Relaxed structures: Ta3La on amorphous SiO2

The learned potential PET-MAD made the oxide and the electrode by melting and quenching. DFT then relaxed the atoms toward forces of 0.1 eV/Å.

A periodic stack of oxide and electrode (La13O68Si34Ta40), relaxed in r2SCAN:
155
Lattice="10.5 0 0 0 10.5 0 0 0 26.2863" pbc="T T T"
Si 2.258 8.084 0.243
O 3.841 8.466 0.221
O 8.53 3.974 0.304
O 1.856 6.506 0.343
O 6.444 8.612 0.376
O 8.858 9.774 0.403
Si 5.059 9.436 0.672
Si 2.898 3.305 0.752
O 6.586 2.192 1.013
Si 7.84 8.786 1.181
Si 7.934 2.987 1.449
O 1.637 8.993 1.434
O 8.616 7.368 1.511
O 2.164 2.135 1.591
O 3.452 4.41 1.792
O 9.043 1.891 1.923
O 4.976 9.805 2.261
O 7.463 3.908 2.697
O 7.403 9.231 2.69
Si 1.461 9.583 2.938
O 10.465 10.266 2.932
Si 8.715 7 3.074
Si 9.769 1.22 3.219
Si 2.033 1.917 3.187
O 2.409 0.345 3.428
Si 3.559 4.449 3.397
Si 5.969 9.409 3.507
O 9.729 5.772 3.594
O 0.511 2.178 3.671
O 5.103 4.554 3.82
O 7.297 6.674 3.808
O 2.729 5.743 3.882
O 1.889 8.342 3.903
O 2.975 3.006 3.959
Si 6.529 3.82 4.012
O 9.498 8.052 4.118
O 5.17 8.297 4.349
O 8.725 1.186 4.44
O 6.28 2.312 4.475
O 6.421 10.398 4.691
Si 2.324 7.033 4.765
Si 9.983 6.711 4.944
Si 7.254 1.192 5.144
O 7.306 4.505 5.254
Si 7.265 6.114 5.358
O 0.934 6.67 5.598
O 3.413 7.288 5.914
O 8.761 6.469 6.041
Si 4.987 8.078 6.044
O 5.927 6.569 6.089
O 7.521 1.379 6.715
La 3.571 1.317 6.985
La 9.652 2.526 7.748
La 8.441 9.506 8.058
La 4.463 5.574 8.155
La 2.083 8.588 8.182
Ta 5.21 9.23 8.35
Ta 6.391 1.29 8.606
La 9.533 6.011 8.644
Ta 2.206 2.968 9.339
Ta 4.744 3.059 9.787
Ta 0.735 0.654 9.937
Ta 3.733 0.327 10.035
Ta 7.522 3.962 10.11
Ta 7.028 6.983 10.111
Ta 1.62 6.293 10.196
Ta 8.496 1.206 10.578
Ta 4.372 7.712 10.601
Ta 6.587 9.771 10.747
Ta 0.08 3.389 10.865
Ta 9.312 8.87 11.086
Ta 3.079 4.617 11.538
Ta 1.818 9.112 11.582
Ta 9.08 5.918 11.789
Ta 5.686 1.985 11.959
Ta 2.58 1.629 12.209
Ta 6.068 5.043 12.231
Ta 8.389 3.094 12.62
Ta 4.559 9.822 12.55
Ta 1.115 6.511 12.716
Ta 10.415 0.741 12.784
Ta 6.846 7.767 12.826
Ta 3.876 7.026 13.157
Ta 7.539 0.107 13.432
Ta 0.726 3.752 13.452
Ta 9.799 8.398 13.761
Ta 3.89 3.762 13.918
Ta 2.162 9.666 14.204
Ta 6.465 3.066 14.591
Ta 4.553 1.097 14.704
Ta 1.773 1.875 15.039
Ta 9.169 2.286 14.971
La 8.697 5.493 14.985
Ta 5.576 5.935 14.991
Ta 5.102 8.911 15.1
Ta 7.601 8.273 15.498
Ta 10.085 10.465 15.543
La 2.289 6.322 15.701
Ta 7.095 0.464 16.149
La 4.761 3.222 17.103
La 2.781 10.232 17.271
La 9.88 8.357 17.615
La 9.564 1.864 17.954
La 5.713 7.678 18.168
O 3.369 0.628 19.632
Si 4.502 9.847 20.052
O 7.978 1.244 20.274
O 4.764 5.283 20.349
O 3.173 3.13 20.395
O 9.951 9.882 20.377
O 5.971 7.598 20.497
O 5.665 0.409 20.672
Si 2.904 1.593 20.843
O 5.803 3.029 20.764
O 1.347 1.226 21.109
Si 6.562 1.652 21.069
Si 4.443 3.885 21.094
Si 8.625 0.028 21.173
Si 5.373 6.447 21.37
Si 0.41 0.025 21.607
O 3.828 9.427 21.57
O 7.602 9.461 21.789
O 3.747 1.399 22.228
O 9.602 0.695 22.321
O 6.491 5.683 22.362
O 4.084 6.719 22.381
O 7.188 1.755 22.577
O 4.031 4.147 22.645
O 1.035 9.419 22.593
Si 4.066 10.4 22.843
Si 6.914 9.26 23.268
O 5.578 10.197 23.43
Si 3.83 5.544 23.481
O 6.404 7.813 23.681
Si 6.477 6.223 23.911
Si 7.616 2.306 24.037
O 8.52 3.65 23.963
O 2.948 10.31 24.047
O 2.369 5.638 24.166
O 8.194 9.492 24.229
Si 1.45 9.686 24.154
O 5.063 5.692 24.56
O 6.181 2.484 24.763
O 7.738 5.886 24.867
O 0.202 10.481 24.854
O 8.477 1.365 25.043
O 10.336 5.339 25.143
O 1.606 8.387 25.075
Si 8.827 4.714 25.167
Si 9.108 10.394 25.195
Si 1.435 5.403 25.484
O 5.138 0.333 26.144
Si 5.516 1.909 26.116
O 1.81 3.943 26.055
O 4.135 2.714 26.226

A periodic stack of oxide and electrode (La13O68Si34Ta40), relaxed in r2SCAN:
155
Lattice="10.5 0 0 0 10.5 0 0 0 27.1814" pbc="T T T"
O 4.015 0.48 0.189
O 1.694 6.162 0.291
O 3.081 3.914 0.486
O 5.626 8.964 0.823
Si 7.044 8.218 0.956
O 8.24 9.291 1.125
O 0.011 7.987 1.233
Si 4.666 10.124 1.379
Si 0.949 6.73 1.633
O 10.386 0.12 1.76
O 2.047 1.736 1.855
Si 2.919 3.132 1.911
Si 9.648 9.191 1.91
O 3.442 9.376 2.125
O 0.056 5.516 2.248
O 6.97 7.211 2.222
O 5.549 0.573 2.342
Si 0.586 1.371 2.515
O 10.325 2.824 2.514
O 4.383 2.872 2.498
O 1.965 7.296 2.78
O 2.113 4.098 2.929
Si 0.502 4.196 3.093
O 4.509 7.125 3.168
Si 3.266 8.168 3.183
Si 5.109 1.731 3.392
O 9.297 8.815 3.442
Si 6.071 7.366 3.568
O 0.645 0.87 4.049
O 6.319 2.394 4.188
O 4.011 1.057 4.379
O 6.157 8.812 4.354
O 3.162 8.91 4.643
O 0.212 4.369 4.67
O 8.155 4.153 4.781
O 6.609 6.535 4.863
O 9.607 6.649 4.884
Si 9.45 8.255 4.941
Si 9.391 5.078 5.334
Si 7.148 3.036 5.448
Si 3.531 10.38 5.372
Si 0.604 0.302 5.564
O 0.075 9.236 5.614
Si 6.547 8.004 5.841
O 2.134 0.335 6.045
O 8.182 8.481 5.967
O 7.817 1.716 6.18
O 10.283 1.309 6.534
O 6.227 3.646 6.618
O 4.542 10.116 6.573
O 9.367 4.934 6.925
La 3.851 7.793 7.215
Si 8.781 1.074 7.477
La 5.611 1.489 7.885
La 0.343 3.373 7.968
La 7.193 5.412 8.109
Ta 8.912 9.117 8.103
Ta 1.21 7.402 9.045
Ta 6.377 8.762 9.925
Ta 0.73 10.233 9.923
Ta 8.39 0.421 10.054
Ta 2.845 1.826 10.085
Ta 3.456 9.484 10.083
Ta 4.235 6.859 10.178
Ta 2.336 4.846 10.29
Ta 7.699 3.312 10.397
Ta 9.208 8.134 10.433
Ta 5 3.962 10.478
Ta 10.021 5.393 10.504
Ta 5.392 0.949 11.225
Ta 0.282 2.415 11.203
Ta 6.829 6.195 11.434
Ta 1.626 7.724 11.535
Ta 2.464 0.179 12.499
Ta 4.7 8.562 12.495
Ta 7.413 9.238 12.534
Ta 10.146 10.049 12.526
Ta 8.001 1.627 12.567
Ta 3.167 2.951 12.576
Ta 1.034 4.984 12.743
Ta 8.731 4.271 12.825
Ta 3.889 5.808 12.808
Ta 9.486 7.031 12.822
Ta 5.888 3.649 13.075
Ta 5.366 0.694 13.953
Ta 0.246 2.401 13.951
Ta 7.007 6.181 14.214
Ta 1.63 7.463 14.228
Ta 8.393 0.356 14.807
Ta 2.262 4.603 15.033
Ta 3.53 9.313 15.02
Ta 0.754 10.258 14.998
Ta 2.839 1.619 15.084
Ta 10.011 5.341 15.13
Ta 9.227 8.171 15.218
Ta 6.45 8.73 15.222
La 7.792 3.144 15.872
La 4.78 3.498 16.405
La 4.486 6.731 16.459
La 0.721 2.926 17.168
La 5.052 0.087 17.253
La 1.125 6.909 17.265
La 7.703 6.355 17.376
La 8.496 10.039 17.61
La 1.498 10.131 17.649
O 0.505 3.416 19.84
O 2.759 2.392 20.757
O 5.201 1.099 20.904
O 6.343 5.91 20.869
O 0.648 0.796 21.045
Si 1.162 2.338 20.973
O 8.824 4.515 20.99
Si 10.434 4.384 21.093
O 0.393 8.548 21.099
Si 4.214 2.34 21.432
O 4.945 3.761 21.4
O 0.533 5.878 21.383
Si 7.808 5.641 21.598
O 8.694 6.995 21.674
Si 10.302 7.244 21.897
Si 0.518 9.953 21.964
Si 5.574 5.068 22.103
O 0.574 3.312 22.17
Si 5.17 0.464 22.436
O 4.438 9.53 22.573
O 9.622 9.946 22.824
O 4.136 1.677 22.935
O 7.034 4.948 22.892
O 1.823 9.835 22.916
O 4.437 5.668 23.063
O 6.557 0.524 23.258
O 10.446 7.609 23.498
Si 3.181 9.277 23.599
O 3.077 7.703 23.941
Si 9.487 8.837 24.045
O 8.053 8.117 24.266
O 0.253 1.753 24.362
Si 4.113 6.54 24.406
O 5.521 7.236 24.821
Si 6.675 0.63 24.893
O 3.52 10.063 24.959
O 8.149 1.214 25.269
Si 6.808 8.08 25.316
O 9.911 9.768 25.324
Si 9.751 0.913 25.403
O 5.382 1.468 25.415
O 6.46 9.65 25.501
O 2.669 1.904 25.642
Si 1.132 2.402 25.63
O 3.424 5.612 25.555
Si 3.9 0.879 25.826
O 1.249 4.019 25.834
Si 2.368 4.945 26.626
O 0.058 1.634 26.666
O 7.271 7.445 26.728

A periodic stack of oxide and electrode (La13O68Si34Ta40), relaxed in r2SCAN:
155
Lattice="10.5 0 0 0 10.5 0 0 0 27.0443" pbc="T T T"
Si 1.777 9.424 0.112
O 0.891 1.965 0.152
Si 0.552 6.539 0.395
O 1.672 5.366 0.464
O 1.268 7.967 0.499
O 4.083 4.34 0.98
Si 4.162 2.706 1.064
O 6.45 8.168 1.209
O 1.813 10.365 1.427
Si 1.479 1.447 1.589
O 9.976 6.526 1.582
O 5.513 2.098 1.702
O 2.862 2.218 1.91
O 7.189 10.48 2.24
Si 6.99 8.883 2.573
Si 6.41 1.308 2.792
O 0.376 1.658 2.76
O 8.413 8.18 2.997
Si 9.553 7.016 3.051
O 7.482 2.396 3.377
O 8.959 5.663 3.728
O 5.903 8.758 3.787
O 0.366 7.422 3.938
O 5.495 0.773 4.001
Si 0.239 2.032 4.33
O 0.224 3.664 4.444
O 3.531 9.909 4.783
Si 5.186 9.866 4.788
Si 7.871 2.518 4.946
Si 9.64 4.791 4.901
O 1.475 1.312 5.074
O 9.29 1.622 5.071
O 4.246 3.992 5.218
O 2.394 6.068 5.178
Si 1.011 6.897 5.367
O 8.364 3.987 5.526
Si 2.757 0.51 5.715
O 6.539 2.291 5.812
O 10.343 5.836 5.921
Si 3.424 5.142 6.088
O 3.878 1.595 6.196
Si 4.974 2.876 6.267
O 5.722 9.724 6.308
O 1.045 8.146 6.378
O 4.575 6.114 6.738
O 2.196 10.301 7.043
O 2.579 4.402 7.263
Si 2.016 8.752 7.762
La 6.699 4.77 7.852
La 9.151 8.012 8.064
La 9.862 1.837 8.278
Ta 5.84 9.52 8.344
Ta 4.169 7.086 8.459
La 3.902 1.79 8.921
Ta 2.322 4.686 9.235
Ta 9.994 4.751 9.739
Ta 1.304 7.265 9.783
Ta 0.789 9.989 9.901
Ta 5.372 4.777 10.244
Ta 3.547 9.23 10.225
Ta 8.261 10.218 10.21
Ta 7.319 2.542 10.251
Ta 6.222 7.641 10.367
Ta 1.289 2.506 10.687
Ta 3.49 6.523 11.198
Ta 5.755 0.075 11.31
Ta 7.991 5.419 11.431
Ta 9.514 7.928 11.364
Ta 3.45 3.739 11.923
Ta 9.414 3.019 12.012
Ta 0.776 5.431 12.029
Ta 3.16 0.826 12.245
Ta 0.225 0.463 12.303
Ta 1.685 8.431 12.49
Ta 6.105 2.745 12.671
Ta 7.097 8.466 12.824
Ta 5.671 5.693 12.913
Ta 4.35 8.48 12.907
Ta 7.95 0.656 12.951
Ta 1.336 3.017 13.647
Ta 3.072 5.908 13.9
Ta 8.265 6.559 14.109
Ta 10.029 8.985 14.064
Ta 5.322 0.103 14.309
Ta 8.596 3.891 14.438
Ta 3.977 2.847 14.589
Ta 1.966 0.394 14.662
Ta 9.787 1.362 14.911
Ta 5.628 7.419 15.305
Ta 6.929 1.85 15.393
La 0.438 6.05 15.434
Ta 7.785 9.372 15.358
Ta 6.044 4.506 15.48
La 3.308 8.851 16.169
La 1.29 2.627 17.038
La 3.58 5.334 17.032
La 10.461 9.754 17.255
La 7.636 6.579 17.357
La 4.671 2.112 17.573
La 8.31 3.002 17.763
La 6.753 10.083 17.967
O 6.692 2.023 19.516
Si 9.784 0.899 19.757
O 10.473 2.516 19.869
O 0.473 10.307 20.309
O 0.718 7.586 20.542
O 1.157 4.819 20.713
Si 7.07 1.345 20.919
O 6.207 10.406 20.936
O 8.665 1.005 20.989
Si 0.339 3.443 21.148
Si 0.557 9.041 21.322
Si 1.196 6.292 21.432
O 9.552 3.981 22.025
O 2.695 6.659 21.963
O 4.491 8.626 22.042
O 9.652 9.003 22.098
O 1.197 2.507 22.17
O 6.73 2.103 22.329
O 1.861 9.109 22.319
Si 5.761 9.591 22.289
O 0.174 6.229 22.7
Si 3.091 8.082 22.67
O 7.057 8.713 22.733
Si 9.955 4.909 23.319
Si 8.57 8.996 23.27
O 5.344 0.206 23.405
Si 6.01 1.673 23.72
Si 1.151 2.617 23.791
O 8.565 10.405 24.049
O 5.011 2.866 24.136
O 0.603 4.105 24.143
O 8.718 5.323 24.271
O 3.277 7.857 24.264
O 8.992 7.899 24.347
O 2.587 2.247 24.375
O 0.17 1.6 24.542
O 6.874 1.479 25.08
Si 3.784 2.942 25.177
Si 8.862 6.609 25.272
Si 7.969 0.37 25.485
O 3.327 4.447 25.54
Si 3.911 8.001 25.748
O 5.494 8.225 25.676
Si 0.12 1.08 26.065
O 10.245 6.379 26.059
O 0.75 10.088 26.096
O 7.638 6.87 26.292
O 7.515 9.58 26.327
O 9.059 1.072 26.439
O 3.237 9.274 26.486
O 4.083 2.165 26.571
O 3.737 6.7 26.686
Si 6.768 8.199 26.663
Si 3.199 5.217 26.966

A periodic stack of oxide and electrode (La13O68Si34Ta40), relaxed in r2SCAN:
155
Lattice="10.5 0 0 0 10.5 0 0 0 26.623" pbc="T T T"
O 6.674 5.509 0.01
O 0.633 3.319 0.483
O 9.307 5.302 0.491
Si 5.206 5.941 0.527
O 8.824 9.853 0.682
O 3.182 2.747 0.894
O 7.791 3.261 0.916
O 1.324 5.776 1.078
Si 0.13 4.69 1.177
O 5.222 7.351 1.335
Si 4.144 8.573 1.375
O 4.696 4.791 1.528
O 2.667 7.96 1.526
O 0.041 8.077 1.508
O 5.574 2.297 1.868
Si 4.285 3.288 1.929
Si 1.33 7.189 1.879
Si 9.776 9.434 1.922
O 0.368 0.055 2.3
Si 7.078 2.735 2.262
O 4.35 9.534 2.637
O 10.33 4.537 2.776
O 7.96 1.568 2.989
O 8.826 9.201 3.217
O 1.44 2.163 3.432
O 3.746 3.356 3.445
O 6.904 3.91 3.401
O 1.172 6.766 3.45
O 8.011 6.673 3.55
Si 0.9 0.652 3.73
Si 0.532 5.377 3.974
Si 7.812 8.25 3.994
O 6.352 8.818 4.001
Si 4.889 9.526 4.17
Si 2.444 3.046 4.346
Si 8.594 1.442 4.5
O 1.942 10.317 4.548
O 5.105 0.62 4.55
O 10.035 0.817 4.637
O 1.689 4.492 4.667
Si 7.204 3.742 4.978
O 8.627 2.964 5.113
Si 8.455 6.259 5.089
O 9.946 5.659 5.156
O 4.138 8.819 5.386
O 7.562 0.635 5.482
O 8.276 7.83 5.578
O 7.368 5.195 5.701
Si 6.028 1.162 5.775
O 2.722 2.515 5.821
O 6.107 2.823 5.759
La 2.838 0.235 6.648
O 5.382 0.617 7.117
La 4.168 7.318 7.296
La 1.628 4.185 7.375
Si 1.207 8.292 8.086
La 8.345 8.606 8.134
La 6.515 4.182 8.612
La 9.526 1.485 8.766
Ta 5.756 10.131 8.883
Ta 9.809 6.642 9.368
Ta 3.291 9.324 9.789
Ta 1.848 1.627 9.93
Ta 1.979 6.659 9.931
Ta 3.373 4.127 9.983
Ta 4.464 1.467 10.401
Ta 4.601 6.786 10.463
Ta 0.71 9.386 10.528
Ta 0.729 4.192 10.618
Ta 7.213 1.468 10.899
Ta 7.323 6.702 10.919
Ta 8.618 4.13 11.122
Ta 8.637 9.381 11.141
Ta 5.638 4.116 11.667
Ta 5.658 9.35 11.65
Ta 10.172 1.519 11.894
Ta 10.291 6.815 11.974
Ta 2.745 0.176 12.546
Ta 2.596 2.807 12.547
Ta 2.686 5.442 12.61
Ta 2.696 8.082 12.576
Ta 5.316 1.49 13.029
Ta 5.359 6.732 13.069
Ta 10.461 4.16 13.394
Ta 0.056 9.424 13.389
Ta 7.846 2.796 13.506
Ta 7.977 8.01 13.453
Ta 7.793 0.148 13.559
Ta 7.789 5.418 13.607
Ta 4.762 4.104 14.259
Ta 5.075 9.388 14.433
Ta 0.791 1.555 14.544
Ta 0.721 6.8 14.615
Ta 3.493 1.465 15.128
Ta 3.522 6.801 15.143
Ta 2.046 4.132 15.234
Ta 2.16 9.407 15.236
Ta 6.354 7.076 15.54
Ta 6.181 1.345 15.574
La 9.168 8.909 16.301
La 8.891 1.547 16.447
La 9.219 4.86 16.548
La 5.501 4.287 16.938
La 4.57 9.391 17.453
La 2.118 6.382 17.716
La 1.905 1.852 17.752
O 7.291 5.042 18.42
Si 3.884 4.268 19.474
Si 6.967 4.753 19.959
O 2.829 2.91 20.06
O 5.416 4.223 20.212
O 8.089 3.616 20.413
O 2.721 5.248 20.392
O 0.274 3.972 20.552
Si 1.876 3.945 20.924
O 7.144 6.072 20.939
O 9.833 1.599 20.978
Si 9.45 3.186 21.139
O 0.698 9.726 21.111
O 9.247 7.636 21.202
Si 10.479 0.489 21.95
Si 7.991 6.923 21.999
Si 10.253 8.647 21.952
O 1.926 3.619 22.505
O 9.428 9.92 22.638
O 9.222 3.414 22.719
O 7.194 8.145 22.738
O 0.872 1.149 23.137
O 0.554 7.79 23.066
O 8.569 5.957 23.159
O 2.8 5.723 23.609
Si 9.202 4.614 23.793
Si 1.8 4.482 23.856
O 5.416 9.929 23.986
Si 6.791 8.994 24.055
O 0.256 4.882 24.169
O 3.705 8.04 24.268
Si 0.777 8.203 24.629
O 1.566 9.615 24.643
Si 0.989 0.612 24.68
O 7.831 9.957 24.788
Si 3.109 6.679 24.861
O 8.301 4.144 25.048
Si 4.755 8.918 25.101
O 2.396 3.837 25.203
O 6.144 8.015 25.213
O 9.851 8.431 25.341
O 10.03 0.617 25.362
O 1.641 7.11 25.431
O 1.94 1.426 25.665
Si 9.116 9.836 25.716
O 4.109 6.064 25.957
Si 2.029 2.842 26.415
Si 7.974 4.562 26.578
O 4.241 9.369 26.568

A periodic stack of oxide and electrode (La13O68Si34Ta40), relaxed in r2SCAN:
155
Lattice="10.5 0 0 0 10.5 0 0 0 27.2267" pbc="T T T"
O 6.339 4.277 0.107
Si 1.387 6.014 0.379
O 2.105 1.731 0.494
Si 1.132 3.047 0.66
O 5.32 7.997 0.87
O 8.038 9.702 0.853
O 1.58 4.543 1.059
O 1.589 9.686 1.072
Si 6.176 4.989 1.527
O 0.977 7.127 1.497
O 4.7 5.626 1.726
O 7.421 6.103 1.679
O 0.015 2.659 1.794
Si 4.633 7.225 2.102
Si 1.704 8.446 2.119
O 3.209 7.917 2.407
Si 8.069 9.973 2.427
O 6.738 0.396 2.663
O 9.552 0.077 2.766
O 6.742 4.168 2.857
O 9.43 4.777 2.909
Si 7.932 5.31 3.032
Si 10.206 3.407 3.195
O 5.576 7.305 3.394
O 7.866 8.688 3.414
O 1.035 9.043 3.501
Si 0.279 10.453 3.837
O 1.109 3.732 3.943
Si 5.883 0.409 4.033
O 1.444 1.142 3.969
O 4.886 1.664 4.229
O 9.32 2.501 4.236
Si 6.933 7.62 4.202
O 7.81 6.249 4.338
O 4.96 9.639 4.378
Si 1.667 2.535 4.884
O 7.057 0.533 5.157
O 10.023 0.139 5.299
O 3.12 3.013 5.402
Si 9.689 1.723 5.634
Si 4.313 1.941 5.732
O 6.41 8.02 5.684
Si 4.717 8.589 5.701
O 0.609 2.363 6.143
O 3.587 0.829 6.618
Si 7.005 1.243 6.591
O 5.723 2.315 6.598
O 8.503 1.931 6.722
La 2.378 9.386 7.394
O 6.83 0.209 7.789
La 6.186 8.082 8.291
La 10.238 6.807 8.53
La 4.774 0.994 9.012
La 3.165 5.791 8.974
La 8.793 10.437 9.313
La 7.045 4.312 9.495
La 1.51 2.891 9.772
Ta 1.339 10.453 10.507
Ta 3.347 8.787 10.734
Ta 8.085 7.498 10.835
Ta 0.197 8.13 11.226
Ta 9.038 2.304 11.291
Ta 5.281 6.585 11.284
Ta 6.039 9.397 11.314
Ta 4.604 3.82 11.383
Ta 6.618 1.703 11.768
La 10.149 4.875 11.909
Ta 2.571 6.341 11.925
Ta 3.691 0.841 12.042
Ta 8.853 10.062 12.63
Ta 0.634 1.45 12.708
Ta 7.116 4.709 12.868
Ta 2.554 3.569 13.064
Ta 1.473 9.23 13.317
Ta 6.807 7.676 13.382
Ta 4.044 8.298 13.572
Ta 9.554 7.436 13.682
Ta 4.571 5.428 13.943
Ta 5.956 10.474 13.938
Ta 8.458 2.356 14.024
Ta 5.216 2.614 13.987
Ta 1.656 6.188 14.47
Ta 2.782 0.999 14.655
Ta 0.707 3.178 14.98
Ta 10.332 0.209 15.265
Ta 9.092 5.165 15.323
Ta 6.443 6.458 15.704
Ta 8.228 8.752 15.68
Ta 3.408 3.8 15.95
Ta 6.57 3.822 15.985
Ta 2.495 9.253 16.017
Ta 7.262 0.915 16.119
Ta 5.389 8.985 16.199
Ta 0.186 7.682 16.341
Ta 3.537 6.574 16.423
Ta 4.697 1.41 16.591
Ta 9.3 2.657 16.753
Ta 0.978 5.039 17.072
La 1.804 1.708 17.869
La 8.165 6.203 18.308
La 9.326 10.178 18.279
La 2.192 7.91 18.838
Si 0.861 4.361 19.813
O 7.767 4.774 19.94
O 1.731 2.861 20.349
O 1.706 5.847 20.395
O 10.148 4.182 20.982
Si 8.614 4.693 21.273
O 2.731 0.482 21.503
O 2.683 8.107 21.613
Si 1.805 1.888 21.663
O 0.319 1.099 21.825
Si 2.175 6.486 21.82
O 9.912 8.607 21.841
O 8.839 6.224 21.856
O 3.343 5.484 22.318
O 7.759 3.826 22.376
Si 2.595 9.603 22.401
Si 10.309 10.123 22.435
Si 9.871 7.153 22.66
O 2.495 2.896 22.827
O 0.879 6.546 22.76
O 5.073 3.564 23.046
O 8.88 10.431 23.104
Si 3.549 4.13 23.224
O 1.172 9.674 23.209
Si 6.651 3.294 23.423
O 3.654 9.704 23.61
O 6.955 1.694 23.675
Si 8.262 0.91 24.216
O 9.425 7.144 24.218
O 9.468 1.95 24.578
O 3.305 4.83 24.715
O 6.875 4.022 24.835
O 2.768 7.617 24.823
Si 3.195 9.193 25.088
Si 3.457 6.267 25.483
O 8.028 0.042 25.568
O 5.02 6.642 25.734
Si 9.494 6.761 25.791
O 2.12 10.182 25.815
O 4.502 9.23 26.018
Si 9.784 2.179 26.142
O 6.952 8.295 26.075
O 8.38 5.635 26.17
Si 7.562 4.235 26.261
O 0.485 3.223 26.401
O 0.368 6.11 26.357
Si 5.45 8.016 26.496
O 9.421 8.244 26.474
Si 8.155 9.251 26.551
O 8.456 2.935 26.721
O 10.386 0.77 26.796
O 2.846 6.269 26.979
Si 1.442 0.322 27.152

A periodic stack of oxide and electrode (La13O68Si34Ta40), relaxed in r2SCAN:
155
Lattice="10.5 0 0 0 10.5 0 0 0 24.4986" pbc="T T T"
O 9.143 2.951 0.218
Si 3.964 6.105 0.234
Si 6.758 5.08 0.254
O 5.564 9.895 0.355
O 8.052 10.304 0.412
O 3.038 4.785 0.529
Si 4.245 0.31 0.74
O 5.435 5.794 0.779
Si 0.411 7.401 0.824
O 0.702 5.805 0.926
O 9.296 7.57 0.945
O 3.364 7.285 1.099
O 1.029 3.14 1.228
O 3.083 9.851 1.294
Si 1.687 4.629 1.431
O 7.917 5.304 1.352
Si 10.006 2.646 1.538
Si 8.348 0.31 1.937
O 9.816 1.064 1.926
O 4.337 1.465 1.893
Si 8.491 6.658 2.016
O 1.177 8.224 1.999
Si 2.788 8.453 2.026
O 7.319 1.503 2.345
O 7.194 7.405 2.635
O 9.371 3.606 2.677
O 1.894 4.751 3.048
O 8.167 9.723 3.148
O 5.656 3.382 3.154
O 9.604 6.486 3.181
Si 4.451 2.228 3.321
O 3.469 8.387 3.462
Si 6.767 2.253 3.655
Si 7.354 8.467 3.846
O 3.054 2.649 4.009
O 5.511 1.367 4.338
Si 9.377 3.576 4.286
Si 1.879 3.785 4.365
O 5.912 8.81 4.482
O 7.983 2.72 4.646
O 0.384 2.986 4.564
Si 9.516 6.595 4.81
Si 4.335 8.349 4.845
O 9.041 4.99 5.048
O 8.296 7.737 5.007
O 4.291 6.864 5.473
O 0.313 6.988 5.626
O 2.007 4.451 5.79
O 3.673 9.447 5.821
La 7.029 4.474 6.872
La 1.455 8.922 6.969
Si 4.037 6.337 7.123
La 5.047 0.321 7.191
La 1.276 2.493 7.408
Ta 1.344 5.82 7.416
La 8.053 8.684 7.846
Ta 5.87 6.689 8.902
Ta 8.848 0.979 9.043
Ta 8.938 6.053 8.951
Ta 6.468 2.491 9.276
Ta 9.202 3.538 9.291
Ta 4.332 4.455 9.279
Ta 2.923 7.132 9.362
Ta 3.455 1.808 9.597
Ta 1.332 4.693 9.756
Ta 1.893 9.942 9.852
Ta 4.664 9.025 9.99
Ta 0.326 7.422 10.312
Ta 0.611 1.945 10.687
Ta 6.597 0.215 10.846
Ta 7.065 4.835 10.817
Ta 7.662 7.788 11.025
Ta 9.653 9.967 11.038
Ta 4.795 6.321 11.551
Ta 5.4 2.935 11.728
Ta 2.643 3.363 11.764
Ta 3.651 0.578 11.932
Ta 8.446 2.04 11.906
Ta 9.55 5.152 11.874
Ta 2.485 8.485 12.138
Ta 5.411 8.874 12.673
Ta 9.963 7.817 12.965
La 1.976 5.711 13.079
Ta 8.032 9.691 13.341
Ta 0.053 3.259 13.57
Ta 7.144 6.649 13.573
Ta 5.997 1.07 13.696
La 0.742 0.399 13.829
Ta 7.687 3.758 13.901
Ta 5.069 4.492 13.96
Ta 3.314 2.349 14.18
Ta 4.144 7.187 14.512
Ta 3.575 10.013 14.546
Ta 9.672 5.739 14.84
Ta 1.07 7.835 15.255
Ta 6.1 9.029 15.457
Ta 8.685 8.264 15.736
La 8.876 1.229 15.953
La 2.159 4.921 16.349
La 5.228 1.783 16.622
La 6.53 5.85 16.626
La 3.391 8.64 17.323
O 7.356 1.396 17.779
Si 6.871 8.829 17.904
La 9.64 7.579 18.573
O 9.669 1.989 18.702
O 7.1 6.987 18.848
O 2.051 1.981 19.083
Si 8.057 1.762 19.153
O 4.722 2.644 19.348
O 6.462 9.425 19.525
Si 0.485 2.032 19.642
O 7.351 3.165 19.623
O 1.554 5.73 19.688
O 5.638 5.097 19.874
Si 3.329 2.228 20.108
Si 5.882 3.528 20.163
Si 6.639 6.352 20.245
O 7.977 0.782 20.436
O 0.361 3.465 20.444
O 8.82 8.737 20.414
O 0.395 0.766 20.617
Si 7.58 9.696 20.712
Si 1.574 4.463 20.801
O 3.32 7.372 20.815
O 2.903 3.564 20.929
O 8.003 5.74 20.927
Si 1.844 6.783 20.964
O 3.664 1.005 21.099
O 0.788 7.964 21.222
O 5.853 7.3 21.31
O 5.666 3.225 21.74
O 1.639 5.539 22.036
Si 4.429 7.66 21.979
Si 0.416 0.558 22.212
O 8.106 2.784 22.37
Si 8.567 5.837 22.444
O 4.216 9.226 22.377
O 7.121 9.586 22.366
Si 3.424 0.147 22.463
Si 10.396 8.307 22.574
O 1.842 10.432 22.59
O 9.194 7.275 22.673
O 9.931 9.862 22.654
O 0.127 2.026 22.847
O 9.683 4.687 22.787
Si 6.605 2.732 22.962
Si 9.46 3.116 23.154
O 4.102 6.641 23.199
O 6.326 1.238 23.364
O 7.269 5.76 23.383
O 3.78 0.956 23.819
Si 6.817 10.283 23.821
O 0.843 7.982 23.867
O 6.396 3.569 24.328
